Relaxed crystal structures

BaLa3O2 (R-3m), relaxed in r2SCAN:
{"group": "R-3m", "cell": {"a": 3.751, "c": 39.015}, "sites": [["Ba", "3a", 0, 0, 0], ["La", "3b", 0, 0, 0.5], ["La", "6c", 0, 0, 0.2542], ["O", "6c", 0, 0, 0.3778]]}

Ba2CuO4 (I4/mmm), relaxed in r2SCAN:
{"group": "I4/mmm", "cell": {"a": 4.007, "c": 12.925}, "sites": [["Ba", "4e", 0, 0, 0.3583], ["Cu", "2a", 0, 0, 0], ["O", "4c", 0, 0.5, 0], ["O", "4e", 0, 0, 0.1468]]}

BaInO3 (Pm-3m), relaxed in r2SCAN:
{"group": "Pm-3m", "cell": {"a": 4.23}, "sites": [["Ba", "1a", 0, 0, 0], ["In", "1b", 0.5, 0.5, 0.5], ["O", "3c", 0, 0.5, 0.5]]}

BaHgO3 (Pm-3m), relaxed in r2SCAN:
{"group": "Pm-3m", "cell": {"a": 4.23}, "sites": [["Ba", "1a", 0, 0, 0], ["Hg", "1b", 0.5, 0.5, 0.5], ["O", "3c", 0, 0.5, 0.5]]}

Ba2BiO4 (I4/mmm), relaxed in r2SCAN:
{"group": "I4/mmm", "cell": {"a": 4.36, "c": 13.517}, "sites": [["Ba", "4e", 0, 0, 0.3529], ["Bi", "2a", 0, 0, 0], ["O", "4c", 0, 0.5, 0], ["O", "4e", 0, 0, 0.1662]]}

BaSbO3 (Pm-3m), relaxed in r2SCAN:
{"group": "Pm-3m", "cell": {"a": 4.237}, "sites": [["Ba", "1a", 0, 0, 0], ["Sb", "1b", 0.5, 0.5, 0.5], ["O", "3c", 0, 0.5, 0.5]]}
